Relaxed structures: amorphous W50Ni42P8

A learned potential made each cell by melting and quenching, and DFT then relaxed it at 0 K.

A cell of the glass, with its volume free (42 Ni, 8 P and 50 W atoms), relaxed in r2SCAN:
100
Lattice="11.0246 0 0 0 11.0246 0 0 0 11.0246" pbc="T T T"
W 6.273 1.44 0.211
P 7.873 3.332 0.241
Ni 3.752 2.141 0.345
Ni 5.57 8.029 0.346
Ni 10.016 2.851 0.476
Ni 1.284 3.118 0.483
Ni 1.765 9.846 0.493
Ni 8.787 6.716 0.679
Ni 1.831 5.883 0.853
Ni 0.096 7.68 1.072
W 4.248 10.444 1.206
Ni 3.02 8.029 1.343
W 10.437 5.105 1.369
W 4.501 5.709 1.382
Ni 8.999 8.93 1.378
W 9.016 0.858 1.522
W 6.842 10.048 1.485
P 6.72 6.7 1.686
W 1.923 1.069 1.908
W 6.346 4.001 1.991
W 0.016 10.174 2.142
W 2.795 3.874 2.333
Ni 8.811 3.3 2.482
W 4.49 1.49 2.714
Ni 5.038 8.168 2.672
Ni 8.251 5.696 2.885
P 1.351 8.105 2.862
W 0.334 2.961 3.011
Ni 0.968 5.738 3.169
Ni 7.562 8.088 3.213
W 6.917 1.553 3.419
W 10.017 7.429 3.4
W 3.294 6.561 3.519
W 2.851 10.049 3.594
W 8.885 10.264 3.679
W 5.832 10.182 3.827
W 4.719 3.864 4.068
Ni 0.395 0.665 4.161
W 5.91 6.265 4.18
Ni 7.409 3.94 4.326
W 9.956 4.727 4.389
W 2.515 1.968 4.547
Ni 0.294 9.382 4.581
W 9.107 1.905 4.691
W 1.696 4.637 5.281
W 1.77 7.633 5.4
P 7.028 8.453 5.377
Ni 8.187 6.223 5.494
Ni 9.291 8.604 5.527
W 4.725 0.781 5.553
W 4.454 8.834 5.563
Ni 10.638 6.624 5.913
W 7.584 10.848 5.901
W 0.193 2.618 6.014
Ni 6.681 2.233 6.106
W 3.883 5.977 6.054
W 2.17 10.306 6.159
W 10.268 10.884 6.29
Ni 4.115 3.325 6.35
Ni 8.628 3.801 6.383
W 6.282 4.601 6.402
Ni 6.115 7.059 6.82
Ni 2.898 1.495 7.128
Ni 8.836 1.749 7.44
W 0.226 8.655 7.534
W 10.39 4.838 7.6
W 8.49 7.838 7.645
P 0.947 1.146 7.697
Ni 6.25 9.265 7.707
W 2.19 3.813 7.841
W 1.549 6.302 7.835
W 3.492 8.101 7.824
Ni 4.245 10.623 7.885
Ni 7.974 5.55 7.966
Ni 8.55 10.127 8.247
W 6.641 0.733 8.311
W 4.779 5.286 8.475
W 4.704 2.39 8.656
Ni 10.382 0.296 8.78
W 7.144 3.37 8.831
W 1.735 10.286 8.991
W 10.778 2.759 9.109
P 5.651 7.69 9.181
W 10.03 6.939 9.492
Ni 2.138 1.838 9.575
Ni 8.665 1.546 9.938
P 4.032 0.399 9.961
Ni 0.619 4.963 9.952
W 1.564 7.752 10.044
Ni 7.807 8.378 10.048
Ni 5.905 10.059 10.037
Ni 9.188 4.668 10.069
Ni 3.669 9.16 10.143
W 3.028 4.351 10.276
W 6.833 5.814 10.317
Ni 3.784 6.75 10.267
W 10.363 9.455 10.364
P 8.054 10.573 10.428
Ni 5.359 3.823 10.694
Ni 0.272 0.806 11.012

A cell of the glass, with its volume free (42 Ni, 8 P and 50 W atoms), relaxed in r2SCAN:
100
Lattice="11.0273 0 0 0 11.0273 0 0 0 11.0273" pbc="T T T"
Ni 0.787 1.966 0.23
Ni 8.309 9.444 0.21
W 4.941 3.547 0.278
Ni 2.409 3.594 0.435
W 9.817 7.381 0.482
Ni 3.73 5.56 0.721
Ni 5.187 7.557 0.838
W 5.998 10.189 0.777
Ni 1.214 8.108 0.939
Ni 6.549 5.368 1.166
Ni 6.643 1.722 1.4
Ni 10.869 3.78 1.432
W 1.307 10.883 1.407
W 3.945 1.441 1.462
W 3.6 9.573 1.462
Ni 8.36 3.418 1.659
W 9.907 1.423 1.874
W 7.534 7.873 1.996
Ni 3.188 7.304 2.122
W 10.092 9.662 2.154
Ni 7.892 10.834 2.21
W 9.486 5.481 2.427
W 1.26 5.664 2.39
Ni 3.558 4.137 2.549
W 1.632 2.357 2.562
Ni 5.06 6.117 2.893
W 6.011 3.467 3.031
P 10.679 7.494 2.978
Ni 5.324 8.713 3.098
W 5.559 0.418 3.241
P 7.083 5.802 3.357
Ni 2.91 0.102 3.512
W 1.67 8.846 3.496
Ni 7.839 1.818 3.725
Ni 0.359 0.398 3.767
P 9.188 0.101 4.122
Ni 4.004 2.33 4.064
W 10.466 3.048 4.145
Ni 7.862 9.26 4.109
Ni 8.18 4.181 4.208
P 2.271 4.132 4.39
W 3.309 6.728 4.444
W 8.822 6.959 4.683
Ni 4.582 4.571 4.788
W 0.444 5.995 4.901
Ni 1.786 1.968 5.031
W 10.467 9.112 5.001
P 5.882 9.688 4.974
W 5.968 7.235 5.281
Ni 3.801 8.999 5.271
Ni 1.76 10.41 5.584
W 4.148 0.463 5.715
W 6.173 2.614 5.852
W 7.37 0.282 6.024
Ni 8.632 2.61 5.956
W 10.569 0.906 6.104
Ni 9.507 4.841 6.237
Ni 2.806 5.306 6.31
W 1.73 7.948 6.286
W 0.731 3.749 6.449
Ni 8.068 8.793 6.616
P 7.794 6.309 6.738
W 3.619 2.995 6.895
W 5.434 5.172 6.999
W 10.239 7.254 7.007
Ni 5.549 9.458 7.083
W 1.886 1.202 7.408
W 4.031 7.307 7.526
W 0.249 9.898 7.73
Ni 9.939 2.909 7.825
W 3.01 9.76 7.845
Ni 1.496 5.995 8.036
Ni 8.968 10.705 7.968
W 4.994 0.752 8.052
W 7.755 4.326 8.123
Ni 6.607 7.498 8.125
W 7.55 1.72 8.318
Ni 5.497 3.196 8.688
P 10.431 1.059 8.936
W 10.18 5.344 8.863
W 8.933 8.323 9.037
W 1.227 3.318 9.085
W 3.406 4.719 9.073
Ni 6.989 10.194 9.164
W 0.615 7.892 9.313
Ni 1.513 0.549 9.627
Ni 3.431 2.12 9.646
W 4.997 8.876 9.644
W 5.659 5.767 9.776
W 3.088 7.205 10.127
Ni 5.782 1.223 10.31
W 9.741 3.021 10.326
Ni 2.272 9.536 10.339
P 3.822 0.026 10.356
Ni 7.181 3.233 10.432
W 10.581 10.119 10.513
Ni 7.168 7.535 10.563
W 8.463 5.341 10.732
W 1 5.609 10.7
W 8.374 0.833 10.765

A cell of the glass, with its volume free (42 Ni, 8 P and 50 W atoms), relaxed in r2SCAN:
100
Lattice="11.0201 0 0 0 11.0201 0 0 0 11.0201" pbc="T T T"
W 6.245 6.968 0.12
W 1.77 0.559 0.336
Ni 8.639 7.503 0.266
W 11.008 8.639 0.492
Ni 8.313 5.004 0.622
Ni 10.584 6.073 0.643
Ni 10.419 0.293 0.692
Ni 1.755 3.027 0.802
Ni 4.634 8.952 0.848
W 10.191 3.253 0.866
W 4.521 2.306 0.971
W 5.979 4.54 1.086
Ni 1.809 6.562 1.236
Ni 7.553 2.541 1.324
Ni 8.738 9.726 1.321
P 3.824 10.92 1.647
W 6.44 0.162 1.677
Ni 3.416 4.715 1.676
W 2.199 8.843 1.939
Ni 6.706 8.714 2.176
Ni 0.441 1.754 2.409
W 4.632 6.838 2.448
Ni 7.188 6.449 2.451
W 0.797 4.735 2.56
Ni 9.417 5.639 2.647
Ni 0.119 7.396 2.715
Ni 10.816 9.914 2.729
W 8.934 0.697 2.779
W 2.689 2.525 3.074
Ni 4.999 3.41 3.14
Ni 7.434 4.207 3.067
W 8.884 8.13 3.276
Ni 4.7 0.895 3.446
W 9.569 3.185 3.377
W 4.568 9.299 3.445
W 2.093 10.958 3.462
Ni 2.149 6.984 3.85
W 6.9 2.009 3.991
W 5.673 5.337 4.409
Ni 6.466 7.787 4.398
W 3.082 4.8 4.473
Ni 10.912 0.977 4.571
W 6.825 10.381 4.552
Ni 8.142 5.81 4.725
Ni 9.334 10.166 4.83
W 10.672 5.994 4.889
P 2.475 8.983 4.87
W 0.852 3.396 5.013
W 0.175 8.581 5.1
P 2.468 1.56 5.266
W 4.649 2.583 5.527
W 4.184 7.408 5.551
W 8.761 1.399 5.734
Ni 9.404 3.841 5.677
W 4.132 10.622 5.761
W 8.516 8.018 5.897
Ni 1.457 10.887 5.995
W 6.986 3.925 6.258
W 1.847 6.245 6.499
Ni 6.501 6.549 6.608
W 6.474 1.211 6.868
W 5.911 9.061 6.9
W 4.352 5.132 6.97
Ni 8.096 10.187 7.045
Ni 0.08 1.905 7.125
Ni 8.744 5.662 7.07
W 2.509 3.067 7.162
W 10.467 10.418 7.258
W 11.017 4.63 7.394
W 1.943 8.814 7.36
W 10.401 7.551 7.688
Ni 4.248 1.038 7.942
Ni 8.932 3.034 7.863
Ni 5.187 3.129 8.01
P 3.908 9.922 8.187
Ni 3.464 7.116 8.456
P 8.363 0.971 8.57
P 5.552 6.672 8.615
W 1.804 0.48 8.659
Ni 2.366 4.94 8.701
W 7.828 7.627 8.68
W 7.051 4.763 8.908
Ni 6.621 10.675 8.927
P 0.413 9.309 9.231
Ni 10.373 1.058 9.419
Ni 5.198 8.653 9.438
W 0.507 3.163 9.502
W 9.576 5.497 9.51
W 1.004 6.785 9.566
W 3.195 2.53 9.673
W 9.109 9.669 9.715
W 6.158 2.131 10
W 4.597 4.753 10.014
Ni 8.537 3.04 10.119
W 4.548 0.002 10.318
W 2.588 9.112 10.307
Ni 8.137 0.68 10.882
P 2.185 4.895 10.853
Ni 6.898 9.436 10.906
Ni 3.692 6.91 10.98

A cell of the glass, with its volume free (42 Ni, 8 P and 50 W atoms), relaxed in r2SCAN:
100
Lattice="11.0222 0 0 0 11.0222 0 0 0 11.0222" pbc="T T T"
W 2.026 3.288 0.057
P 8.16 4.442 0.176
Ni 5.801 5.223 0.183
W 0.924 7.651 0.19
Ni 10.629 3.691 0.356
Ni 6.917 0.729 0.534
W 0.155 1.12 0.67
Ni 4.436 3.314 0.977
P 2.15 5.666 1.033
Ni 7.701 6.498 1.032
W 4.684 10.32 0.995
W 1.918 9.992 1.086
Ni 10.307 9.796 1.158
Ni 6.847 3.081 1.333
Ni 3.515 7.895 1.393
W 7.613 9.46 1.516
W 2.809 1.435 1.727
P 5.343 1.523 1.865
W 8.902 0.844 1.98
Ni 0.332 5.263 2.044
W 9.703 7.371 2
Ni 5.894 7.415 2.074
W 4.29 5.602 2.177
W 9.034 4.591 2.407
Ni 2.525 3.968 2.575
W 0.221 2.756 2.696
P 0.529 8.73 2.712
Ni 6.575 5.093 2.756
Ni 5.499 9.372 3.167
W 0.569 0.126 3.256
W 1.866 6.773 3.384
W 2.921 9.385 3.44
Ni 4.334 0.463 3.603
Ni 7.52 2.932 3.562
W 6.888 0.344 3.653
W 4.916 3.186 3.671
Ni 7.693 7.213 3.702
W 9.323 9.51 3.708
Ni 4.383 7.434 3.823
Ni 2.524 2.075 4.052
W 10.15 6.296 4.297
W 9.424 1.334 4.43
Ni 9.572 3.691 4.702
W 1.067 4.313 4.703
W 3.507 5.287 4.847
P 7.07 9.009 4.767
Ni 0.678 8.677 4.883
W 7.468 5.087 5.029
Ni 0.53 2.016 5.319
W 2.29 10.98 5.377
Ni 4.888 1.529 5.624
W 4.869 9.915 5.643
Ni 10.689 10.654 5.794
W 7.137 2.269 5.887
W 5.567 6.795 5.918
W 2.973 7.997 5.955
W 9.259 8.105 6.016
Ni 5.342 4.173 6.098
W 8.112 10.89 6.14
Ni 2.968 2.925 6.285
W 0.944 6.49 6.38
W 9.806 5.125 6.671
Ni 9.568 2.446 6.924
Ni 6.821 8.885 7.01
Ni 0.825 3.724 7.281
Ni 7.803 6.453 7.284
Ni 0.337 8.915 7.264
W 1.22 1.046 7.426
Ni 7.518 4.025 7.504
W 3.162 5.338 7.45
Ni 6.069 0.169 7.633
W 3.795 0.766 7.679
P 9.944 0.302 7.839
Ni 2.549 9.743 7.794
Ni 5.365 2.734 7.94
W 4.593 8.007 8.085
Ni 8.994 9.459 8.307
W 5.628 5.565 8.424
W 10.233 7.073 8.62
Ni 1.837 7.491 8.636
W 7.888 1.447 8.724
Ni 2.714 2.938 8.717
P 7.241 7.876 8.812
W 9.419 4.17 9.06
W 10.929 2.085 9.331
W 0.902 5.129 9.411
W 0.332 9.776 9.645
Ni 7.786 5.995 9.681
Ni 6.784 3.408 9.814
P 4.429 3.87 9.844
W 6.629 10.078 9.779
W 2.352 0.611 9.996
W 4.858 1.344 10.105
W 3.29 9.064 10.088
W 3.485 6.215 10.177
Ni 9.096 10.948 10.403
W 8.937 8.324 10.621
W 5.698 7.772 10.728
Ni 8.754 2.287 10.95
Ni 9.938 5.936 10.972

A cell of the glass, with its volume free (42 Ni, 8 P and 50 W atoms), relaxed in r2SCAN:
100
Lattice="11.0443 0 0 0 11.0443 0 0 0 11.0443" pbc="T T T"
W 8.205 8.811 0.107
Ni 7.363 3.278 0.357
W 6.926 0.231 0.782
W 2.287 2.03 0.787
W 10.117 3.049 0.83
Ni 9.386 0.443 0.916
W 2.886 6.367 0.946
W 5.547 5.2 1.01
Ni 1.227 4.391 1.058
P 7.039 7.089 1.293
W 5.027 2.157 1.389
W 0.352 6.954 1.412
P 5.225 9.8 1.448
Ni 4.906 7.649 1.495
Ni 1.967 8.997 1.486
W 0.741 0.184 1.821
Ni 3.453 10.949 1.769
Ni 9.667 9.327 2.107
Ni 7.977 4.694 2.272
Ni 8.997 6.979 2.283
W 3.319 3.783 2.483
Ni 7.054 8.948 2.504
Ni 10.369 4.888 2.554
W 7.459 2.176 2.74
P 9.911 1.67 2.814
Ni 5.763 4.106 3.058
P 0.469 8.947 3.144
Ni 5.636 0.175 3.159
Ni 0.769 2.806 3.154
Ni 1.627 5.371 3.246
Ni 4.147 6.016 3.212
Ni 4.688 8.932 3.523
W 8.307 10.885 3.483
W 2.856 1.36 3.697
W 6.517 6.542 3.652
W 2.454 7.595 3.826
Ni 2.434 10.029 3.887
Ni 10.993 6.864 4.048
Ni 5.069 2.267 4.235
W 0.058 0.109 4.373
Ni 8.896 5.656 4.375
W 8.915 8.298 4.426
Ni 2.519 3.823 4.851
W 7.319 3.816 4.895
W 10.997 4.455 5.1
W 9.399 2 5.241
W 6.68 9.249 5.162
W 6.843 1.012 5.448
W 4.741 4.657 5.401
W 4.557 7.268 5.485
W 4.407 10.528 5.505
W 0.537 8.828 5.663
W 1.166 2.108 5.82
W 1.901 6.084 5.918
Ni 8.985 10.342 5.972
W 7.136 6.573 6.147
Ni 2.03 10.893 6.119
W 9.893 6.726 6.442
W 3.821 1.942 6.454
Ni 2.759 8.62 6.643
W 8.93 4.209 6.857
Ni 10.724 0.362 7.069
W 6.184 3.278 7.259
P 10.112 8.979 7.522
P 7.272 10.319 7.453
W 8.375 1.564 7.709
Ni 10.787 2.634 7.664
W 3.098 4.192 7.719
Ni 5.301 5.789 7.712
W 5.364 8.684 7.651
Ni 5.597 0.567 7.822
Ni 0.432 4.934 7.795
Ni 0.915 7.407 7.915
Ni 1.713 1.246 8.133
W 3.424 10.459 8.247
W 7.925 7.97 8.353
W 3.46 7.048 8.496
Ni 0.817 9.864 8.524
Ni 7.441 5.362 8.565
P 9.618 5.996 8.723
W 3.866 2.107 9.192
W 9.113 10.294 9.243
W 9.289 3.634 9.476
Ni 6.397 9.862 9.646
W 1.231 3.309 9.708
W 5.563 4.196 9.708
Ni 2.048 5.629 9.707
W 10.928 1.121 9.839
Ni 6.321 1.773 9.774
W 6.037 7.052 10.021
Ni 10.049 7.632 10.106
W 1.547 8.061 10.201
P 8.449 1.527 10.273
Ni 10.913 5.428 10.45
W 4.001 8.803 10.467
W 2.092 10.821 10.53
Ni 4.639 0.256 10.63
Ni 3.437 4.119 10.928
W 8.393 5.645 10.971
Ni 10.847 9.667 11.026

A cell of the glass, with its volume free (42 Ni, 8 P and 50 W atoms), relaxed in r2SCAN:
100
Lattice="11.0374 0 0 0 11.0374 0 0 0 11.0374" pbc="T T T"
P 0.827 0.496 0.048
Ni 7.404 9.824 0.012
Ni 9.033 7.908 0.068
W 5.198 3.471 0.153
W 3.965 8.728 0.38
W 1.391 9.035 0.356
Ni 4.268 6.058 0.536
Ni 6.344 7.734 0.649
W 9.992 10.142 0.583
W 2.758 1.867 0.706
Ni 0.89 3.858 1.016
W 7.864 0.873 1.338
Ni 10.56 1.935 1.443
Ni 7.556 3.617 1.544
W 8.402 6.058 1.648
W 1.865 6.244 1.655
W 3.408 4.069 1.944
Ni 10.645 7.485 1.907
W 3.564 10.746 2.153
Ni 1.004 0.051 2.274
W 5.78 5.269 2.263
W 5.987 9.953 2.304
W 5.41 2.007 2.36
W 8.51 9.052 2.371
Ni 4.536 7.568 2.49
W 10.168 4.456 2.713
P 9.874 0.231 2.752
P 6.711 7.494 2.852
W 2.1 8.568 2.906
Ni 2.874 1.902 3.22
Ni 1.538 4.059 3.436
W 8.623 2.334 3.451
P 6.946 0.499 3.893
Ni 7.593 4.58 3.902
W 10.774 9.21 3.925
W 3.148 6.181 4.079
W 8.952 6.81 4.138
W 4.73 3.707 4.248
W 0.477 6.459 4.199
W 0.02 1.982 4.262
Ni 4.304 8.962 4.46
W 2.074 10.719 4.59
Ni 8.906 10.772 4.69
W 4.541 0.614 4.779
W 7.135 9.005 4.807
W 5.711 6.61 4.904
Ni 6.706 2.41 5.033
Ni 0.202 4.237 5.357
W 2.328 2.622 5.471
Ni 1.692 8.185 5.534
Ni 0.065 0.068 5.928
W 8.979 3.856 5.953
Ni 6.528 4.557 6.148
Ni 6.744 0.197 6.201
Ni 1.739 5.641 6.316
W 4.029 4.919 6.375
Ni 10.32 6.168 6.436
Ni 3.663 7.329 6.406
W 10.248 8.709 6.397
P 3.413 9.779 6.364
W 8.992 1.252 6.549
W 7.934 6.985 6.592
W 4.678 2.486 6.846
W 5.651 8.822 6.931
Ni 0.237 2.418 6.969
Ni 8.154 9.603 7.184
W 2.354 0.961 7.454
Ni 7.135 2.58 7.5
Ni 5.693 6.339 7.549
Ni 1.354 9.679 7.463
Ni 2.285 3.684 7.83
W 4.926 0.182 7.971
W 1.187 7.098 8.121
W 10.599 0.302 8.332
W 10.958 4.641 8.319
W 7.927 4.904 8.271
Ni 3.353 5.905 8.44
Ni 9.39 2.747 8.528
Ni 9.712 7.069 8.614
W 3.385 8.618 8.602
Ni 5.307 4.268 8.681
W 7.574 0.367 8.897
W 7.295 7.831 9.085
P 5.808 2.165 9.156
P 0.098 8.931 9.209
Ni 3.634 2.248 9.361
Ni 9.105 9.519 9.357
W 0.854 2.444 9.603
Ni 5.567 9.448 9.604
Ni 5.023 7.08 9.684
W 2.96 10.835 9.956
P 8.737 5.954 10.232
W 2.619 4.468 10.311
Ni 2.436 6.989 10.308
Ni 9.537 1.22 10.362
Ni 7.517 2.505 10.409
Ni 6.653 5.425 10.688
W 0.121 5.987 10.732
W 9.616 3.784 10.944
W 5.348 0.56 11.017
